Relaxed structures: Pm-3m SrMg(110) on Fm-3m Cu(110)

3 cells of SrMg(110) on 8 of Cu(110), with [1-11] along [001]; the film is strained by −1.4% and −1.4% in the plane and +0.4% along its normal. The learned potential PET-MAD placed the film on the substrate, for up to three pairs of terminations. DFT then relaxed up to 6 Å on each side of the interface, with the rest of the substrate held and the rest of the film rigid, and the same atoms of each slab alone.

The interface (80 Cu, 12 Mg and 12 Sr atoms), relaxed in r2SCAN+rVV10:
104
Lattice="0 7.1388 0 -10.0957 0 0 0 0 35.84" pbc="T T F"
Cu -8.83 1.783 6.85
Cu -6.306 1.783 6.85
Cu -3.782 1.783 6.85
Cu -1.258 1.783 6.85
Cu -8.83 5.352 6.85
Cu -6.306 5.352 6.85
Cu -3.782 5.352 6.85
Cu -1.258 5.352 6.85
Cu -10.092 3.568 7.985
Cu -7.568 3.568 7.985
Cu -5.044 3.568 7.985
Cu -2.52 3.568 7.985
Cu -10.092 7.137 7.985
Cu -7.568 7.137 7.985
Cu -5.044 7.137 7.985
Cu -2.52 7.137 7.985
Cu -8.829 1.785 9.282
Cu -6.305 1.785 9.282
Cu -3.781 1.785 9.282
Cu -1.257 1.785 9.282
Cu -8.829 5.354 9.282
Cu -6.305 5.354 9.282
Cu -3.781 5.354 9.282
Cu -1.257 5.354 9.282
Cu -10.094 0 10.517
Cu -7.57 0 10.517
Cu -5.046 0 10.517
Cu -2.523 0 10.517
Cu -10.094 3.569 10.517
Cu -7.57 3.569 10.517
Cu -5.046 3.569 10.517
Cu -2.523 3.569 10.517
Cu -8.834 1.785 11.755
Cu -6.31 1.785 11.755
Cu -3.786 1.785 11.755
Cu -1.262 1.785 11.755
Cu -8.834 5.354 11.755
Cu -6.31 5.354 11.755
Cu -3.786 5.354 11.755
Cu -1.262 5.354 11.755
Cu -2.532 0.006 13.039
Cu -0.005 0.005 13.008
Cu -7.567 3.574 13.016
Cu -5.046 3.571 13.04
Cu -2.531 3.564 13.035
Cu -0.006 3.566 13.012
Cu -7.567 7.134 13.018
Cu -5.046 7.137 13.041
Cu -8.83 1.787 14.269
Cu -6.301 1.786 14.297
Cu -3.795 1.783 14.327
Cu -1.278 1.785 14.312
Cu -8.836 5.356 14.281
Cu -6.3 5.355 14.32
Cu -3.791 5.357 14.324
Cu -1.279 5.353 14.272
Cu -7.568 0.007 15.518
Cu -0.01 0.002 15.489
Cu -7.567 3.565 15.515
Cu -0.009 3.565 15.501
Cu -5.048 0.002 15.589
Cu -2.538 0.011 15.577
Cu -5.044 3.575 15.578
Cu -2.542 3.559 15.565
Cu -1.261 5.346 16.739
Cu -8.902 1.779 16.772
Cu -6.276 1.793 16.812
Cu -8.781 5.346 16.81
Cu -3.767 1.783 16.927
Cu -1.289 1.784 16.93
Cu -6.326 5.362 16.904
Cu -3.836 5.37 16.881
Cu -10.081 7.026 17.921
Cu -7.617 0.134 17.972
Cu -7.626 3.44 17.968
Cu -10.075 3.639 17.95
Cu -5.096 0.042 18.147
Cu -5.087 3.563 18.107
Cu -2.487 3.696 18.055
Cu -2.472 7.028 18.087
Mg -0.911 5.306 19.709
Mg -6.517 1.83 19.756
Mg -3.951 5.396 19.768
Sr -9.837 1.662 20.108
Sr -7.39 5.354 20.132
Sr -3.302 1.867 20.18
Mg -5.186 3.807 22.591
Mg -9.007 6.665 23.002
Sr -5.464 0.306 23.148
Sr -2.04 5.187 23.116
Mg -1.874 1.638 23.313
Sr -8.601 3.047 23.341
Sr -0.32 0.48 26.109
Sr -3.685 2.86 26.109
Sr -7.05 5.239 26.109
Mg -7.044 1.675 26.231
Mg -0.313 4.054 26.231
Mg -3.679 6.434 26.231
Mg -2.006 1.668 28.91
Mg -5.372 4.048 28.91
Mg -8.737 6.427 28.91
Sr -5.372 0.478 29.147
Sr -8.738 2.857 29.147
Sr -2.007 5.237 29.147

The strained slab of Pm-3m SrMg(110) alone (12 Mg and 12 Sr atoms), relaxed in r2SCAN+rVV10:
24
Lattice="0 7.1388 0 -10.0957 0 0 0 0 22.4" pbc="T T F"
Sr -0.306 0.476 6.656
Sr -3.671 2.854 6.657
Sr -7.038 5.229 6.657
Mg -7.035 1.659 6.981
Mg -0.309 4.045 6.982
Mg -3.673 6.423 6.981
Mg -1.985 1.671 9.565
Mg -5.348 4.049 9.566
Mg -8.715 6.429 9.564
Sr -5.349 0.479 9.779
Sr -8.714 2.858 9.778
Sr -1.984 5.24 9.779
Sr -0.302 0.479 12.671
Sr -3.668 2.859 12.671
Sr -7.033 5.239 12.671
Mg -7.027 1.674 12.793
Mg -0.296 4.054 12.793
Mg -3.661 6.433 12.793
Mg -1.989 1.667 15.472
Mg -5.354 4.047 15.472
Mg -8.72 6.427 15.472
Sr -5.355 0.477 15.709
Sr -8.72 2.857 15.709
Sr -1.99 5.236 15.709
